Relaxed structures from a DFT study of the aqueous equilibrium [GeCl(OH)3] + H2O ⇌ [GeCl(OH)4]⁻ + H⁺

They can include metastable forms and fragments. Learned potentials proposed many of the starting structures.

A dissolved species (1 Cl, 1 Ge, 3 H and 3 O atoms, singlet), relaxed in B3LYP-D4 in a continuum of water:
8
pbc="F F F"
Ge 0.036 0.149 -0.062
Cl -1.458 1.721 0.034
O 1.064 0.315 -1.482
O 1.194 0.325 1.261
O -0.772 -1.427 -0.137
H 0.585 0.202 -2.32
H 0.781 0.274 2.14
H -1.431 -1.558 0.566

A dissolved species (1 Cl, 1 Ge, 3 H and 3 O atoms, singlet), relaxed in B3LYP-D4 in a continuum of water:
8
pbc="F F F"
Ge 0.025 0.125 -0.094
Cl -1.599 0.802 -1.364
O -0.132 -1.617 0.182
O 1.594 0.439 -0.834
O 0.104 1.107 1.374
H -1.014 -1.882 0.497
H 1.718 -0.019 -1.682
H -0.697 1.046 1.921

A dissolved species (1 Cl, 1 Ge, 3 H and 3 O atoms, singlet), relaxed in B3LYP-D4 in a continuum of water:
8
pbc="F F F"
Ge -0.163 -0.055 -0.173
Cl -0.82 -0.97 -2.017
O -1.129 -0.603 1.2
O 1.522 -0.475 0.178
O -0.466 1.67 -0.421
H -0.934 -1.521 1.457
H 2.133 -0.255 -0.546
H -0.144 2.209 0.323

A dissolved species (1 Cl, 1 Ge, 3 H and 3 O atoms, singlet), relaxed in B3LYP-D4 in a continuum of water:
8
pbc="F F F"
Ge 0.097 -0.116 0.327
Cl 1.035 -1.217 1.922
O 1.273 0.668 -0.738
O -0.811 1.161 1.149
O -0.899 -1.325 -0.506
H -1.226 -1.004 -1.365
H -1.203 1.799 0.527
H 1.733 0.034 -1.315

A dissolved species (1 Cl, 1 Ge, 3 H and 3 O atoms, singlet), relaxed in B3LYP-D4 in a continuum of water:
8
pbc="F F F"
Ge -0.103 -0.047 -0.345
Cl -1.269 -0.302 -2.137
O 1.577 -0.131 -0.893
O -0.61 1.533 0.284
O -0.35 -1.365 0.811
H 2.211 -0.085 -0.157
H -0.247 1.706 1.17
H -1.209 -1.308 1.266

A dissolved species (1 Cl, 1 Ge, 5 H and 4 O atoms, singlet), relaxed in B3LYP-D4 in a continuum of water:
11
pbc="F F F"
Ge -0.307 -0.325 0.274
Cl -1.403 -1.641 1.741
O 1.271 -1.166 0.282
O -1.431 -0.635 -1.077
O -0.439 1.225 1.155
O 0.75 0.944 -1.153
H 1.242 -1.957 0.844
H -1.137 -0.168 -1.876
H -0.966 1.122 1.965
H 0.726 1.886 -0.912
H 1.692 0.715 -1.243

A dissolved species with 12 outer waters (1 Cl, 1 Ge, 27 H and 15 O atoms, singlet), relaxed in B3LYP-D4 in a continuum of water:
44
pbc="F F F"
Ge 0.884 -0.518 2.753
Cl 2.399 -0.885 4.25
O 1.631 0.194 1.309
O -0.255 0.636 3.43
O 0.187 -2.111 2.394
H -0.514 -2.04 1.682
H -1.138 0.577 2.946
H 2.122 -0.495 0.769
O -4.057 1.975 -1.801
H -3.611 1.277 -2.347
H -4.905 1.587 -1.539
O 2.258 1.883 -2.027
H 2.856 1.941 -1.248
H 1.373 1.983 -1.619
O -2.732 0.12 -3.312
H -3.256 -0.676 -3.49
H -1.965 -0.191 -2.766
O -1.669 -1.764 0.507
H -1.286 -1.409 -0.341
H -2.25 -2.498 0.26
O -2.527 0.384 2.088
H -2.583 1.165 1.488
H -2.316 -0.376 1.499
O -0.02 1.738 -0.39
H -0.866 2.094 -0.029
H 0.457 1.292 0.341
O 2.043 -3.828 1.277
H 1.329 -3.308 1.717
H 1.582 -4.487 0.735
O -2.533 2.533 0.362
H -3.118 2.367 -0.425
H -2.748 3.423 0.678
O 1.937 -0.86 -2.526
H 2.11 0.106 -2.428
H 2.337 -1.246 -1.715
O -0.667 -0.559 -1.68
H -0.486 0.312 -1.24
H 0.217 -0.805 -2.052
O 3.641 1.962 0.431
H 3.625 2.852 0.815
H 2.943 1.467 0.91
O 2.959 -1.676 -0.071
H 2.693 -2.531 0.362
H 3.92 -1.607 0.042

A dissolved species with 12 outer waters (1 Cl, 1 Ge, 29 H and 16 O atoms, singlet), relaxed in B3LYP-D4 in a continuum of water:
47
pbc="F F F"
Ge -2.176 -1.072 -0.179
Cl -3.969 -2.323 0.567
O -1.052 -2.488 -0.154
O -3.039 -0.671 -1.699
O -2.201 0.084 1.181
O -0.592 -0.043 -0.871
H -1.54 -3.293 0.086
H -2.458 -0.207 -2.324
H -2.818 -0.115 1.933
H -0.823 0.934 -1.036
H 0.214 -0.041 -0.255
O 2.034 -2.888 -3.275
H 2.482 -2.985 -2.397
H 1.451 -3.659 -3.345
O -1.857 1.829 4.52
H -1.191 1.809 3.788
H -1.372 1.551 5.312
O 0.564 -0.563 -3.391
H 0.115 -0.484 -2.524
H 1.088 -1.398 -3.333
O -3.568 -0.084 3.506
H -3.016 0.61 3.945
H -4.466 0.281 3.486
O 2.021 1.741 -3.252
H 1.541 0.877 -3.346
H 2.807 1.656 -3.811
O -1.183 2.445 -1.316
H -0.627 2.95 -0.67
H -2.101 2.61 -1.05
O 2.627 2.172 -0.592
H 2.374 1.333 -0.149
H 2.432 2.018 -1.548
O -0.236 1.573 2.317
H -0.948 1.087 1.83
H -0.03 2.361 1.764
O 0.546 3.521 0.474
H 0.706 4.471 0.573
H 1.375 3.132 0.078
O 1.456 0.043 0.76
H 1.56 -0.899 1.035
H 0.999 0.511 1.497
O 3.306 -3.05 -0.862
H 2.639 -2.982 -0.136
H 3.741 -3.905 -0.729
O 1.385 -2.651 1.053
H 1.321 -3.153 1.879
H 0.477 -2.645 0.659

A dissolved species (1 Cl, 1 Ge, 4 H and 4 O atoms, charge -1, singlet), relaxed in B3LYP-D4 in a continuum of water:
10
pbc="F F F"
Ge -0.103 0.037 -0.013
Cl 1.387 -0.196 2.132
O -1.288 0.754 1.13
O 0.144 -1.743 -0.133
O 1.236 1.084 -0.618
O -1.266 0.175 -1.416
H -0.884 0.779 2.014
H 0.747 -2.02 0.577
H 0.972 1.441 -1.483
H -0.945 -0.311 -2.19

A dissolved species (1 Cl, 1 Ge, 3 H and 3 O atoms, singlet), relaxed in B3LYP-D4 in a continuum of water:
8
pbc="F F F"
Ge -0.1 0.18 -0.114
Cl -1.62 1.632 -0.617
O 0.398 -0.757 -1.527
O 1.42 0.959 0.337
O -0.858 -0.769 1.179
H -0.327 -1.271 -1.921
H 1.35 1.489 1.149
H -0.263 -1.463 1.513

A dissolved species (1 Cl, 1 Ge, 3 H and 3 O atoms, singlet), relaxed in B3LYP-D4 in a continuum of water:
8
pbc="F F F"
Ge -0.066 -0.228 0.025
Cl 0.255 -2.291 0.583
O -0.608 -0.089 -1.651
O 1.433 0.704 0.177
O -1.382 0.3 1.083
H 0.09 -0.299 -2.295
H 1.827 0.647 1.065
H -1.55 1.256 1.012

A dissolved species (1 Cl, 1 Ge, 5 H and 4 O atoms, singlet), relaxed in B3LYP-D4 in a continuum of water:
11
pbc="F F F"
Ge 0.526 -0.007 -0.021
Cl 2.739 0.201 -0.395
O 0.702 -1.167 1.322
O 0.159 1.698 0.373
O 0.038 -0.625 -1.627
O -1.62 -0.213 0.338
H -0.171 -1.425 1.663
H 0.971 2.232 0.398
H 0.813 -0.773 -2.194
H -2.052 0.625 0.581
H -2.104 -0.547 -0.437

A dissolved species (1 Cl, 1 Ge, 5 H and 4 O atoms, singlet), relaxed in B3LYP-D4 in a continuum of water:
11
pbc="F F F"
Ge -0.442 -0.38 0.515
Cl -1.677 -1.6 1.887
O -0.566 1.159 1.401
O -1.336 -0.511 -1.023
O 1.056 -1.33 0.664
O 0.834 0.999 -0.949
H -0.177 1.887 0.888
H -2.1 -1.105 -0.936
H 1.758 -0.99 0.085
H 1.74 1.231 -0.683
H 0.911 0.64 -1.849

A dissolved species with 12 outer waters (1 Cl, 1 Ge, 27 H and 15 O atoms, singlet), relaxed in B3LYP-D4 in a continuum of water:
44
pbc="F F F"
Ge 2.397 -0.056 -1.411
Cl 4.278 -0.804 -2.177
O 2.713 1.32 -0.342
O 1.696 -1.388 -0.499
O 1.437 0.403 -2.828
H 2.553 2.2 -0.8
H 0.686 -1.373 -0.517
H 0.751 1.099 -2.616
O -3.235 0.951 2.044
H -2.549 1.14 1.354
H -3.373 1.794 2.502
O 0.769 -0.291 3.658
H 0.86 0.449 3.016
H -0.195 -0.486 3.678
O -1.101 -2.939 1.807
H -0.126 -2.887 1.946
H -1.468 -2.297 2.456
O -0.928 -1.382 -0.415
H -1.351 -1.757 -1.229
H -1.109 -2 0.34
O 0.984 1.703 1.742
H 1.672 1.549 1.049
H 1.123 2.612 2.051
O -0.315 2.306 -2.123
H -0.749 1.967 -1.292
H -1.03 2.579 -2.718
O 2.046 3.593 -1.561
H 1.942 4.332 -0.942
H 1.129 3.299 -1.775
O 0.293 -1.68 -4.224
H 0.139 -1.378 -5.132
H 0.709 -0.913 -3.763
O -1.241 1.246 0.179
H -0.472 1.441 0.768
H -1.15 0.283 -0.042
O 1.647 -2.425 2.134
H 1.806 -2.04 1.247
H 1.409 -1.651 2.701
O -1.915 -2.334 -2.763
H -2.673 -1.819 -3.081
H -1.164 -2.082 -3.359
O -1.961 -0.933 3.541
H -2.466 -1.117 4.347
H -2.47 -0.234 3.052

A dissolved species with 12 outer waters (1 Cl, 1 Ge, 29 H and 16 O atoms, singlet), relaxed in B3LYP-D4 in a continuum of water:
47
pbc="F F F"
Ge 1.135 -1.244 -0.821
Cl 3.416 -1.307 -0.456
O 0.819 -2.128 0.702
O 1.063 0.539 -0.913
O 1.124 -2.112 -2.384
O -0.906 -1.149 -1.089
H -0.114 -2.46 0.781
H 1.785 1.037 -0.469
H 2.019 -2.36 -2.726
H -1.3 -0.467 -0.46
H -1.145 -0.916 -2.022
O -2.897 2.339 -1.057
H -3.142 3.157 -0.6
H -2.613 1.72 -0.341
O 2.41 2.519 0.378
H 2.113 3.258 -0.216
H 3.3 2.745 0.686
O 3.526 -2.83 -3.485
H 4.195 -2.659 -2.802
H 3.576 -3.787 -3.638
O 0.313 1.811 1.983
H 0.086 2.514 2.61
H 1.081 2.149 1.459
O -1.809 0.56 0.705
H -2.227 0.012 1.412
H -1.048 1.019 1.134
O -2.771 -1.167 2.605
H -3.679 -1.169 2.945
H -2.172 -1.179 3.401
O 1.155 -0.627 3.007
H 0.891 0.268 2.692
H 1.078 -1.192 2.203
O 1.32 4.324 -1.327
H 0.823 5.015 -0.864
H 0.63 3.705 -1.688
O -0.961 -1.182 4.599
H -0.143 -1.027 4.052
H -0.841 -2.058 4.997
O -0.382 2.425 -2.277
H 0.073 1.676 -1.826
H -1.279 2.451 -1.872
O -0.942 -0.883 -3.78
H -1.531 -1.495 -4.247
H -0.129 -1.402 -3.592
O -1.728 -3.121 0.966
H -2.178 -2.472 1.559
H -1.993 -2.848 0.073
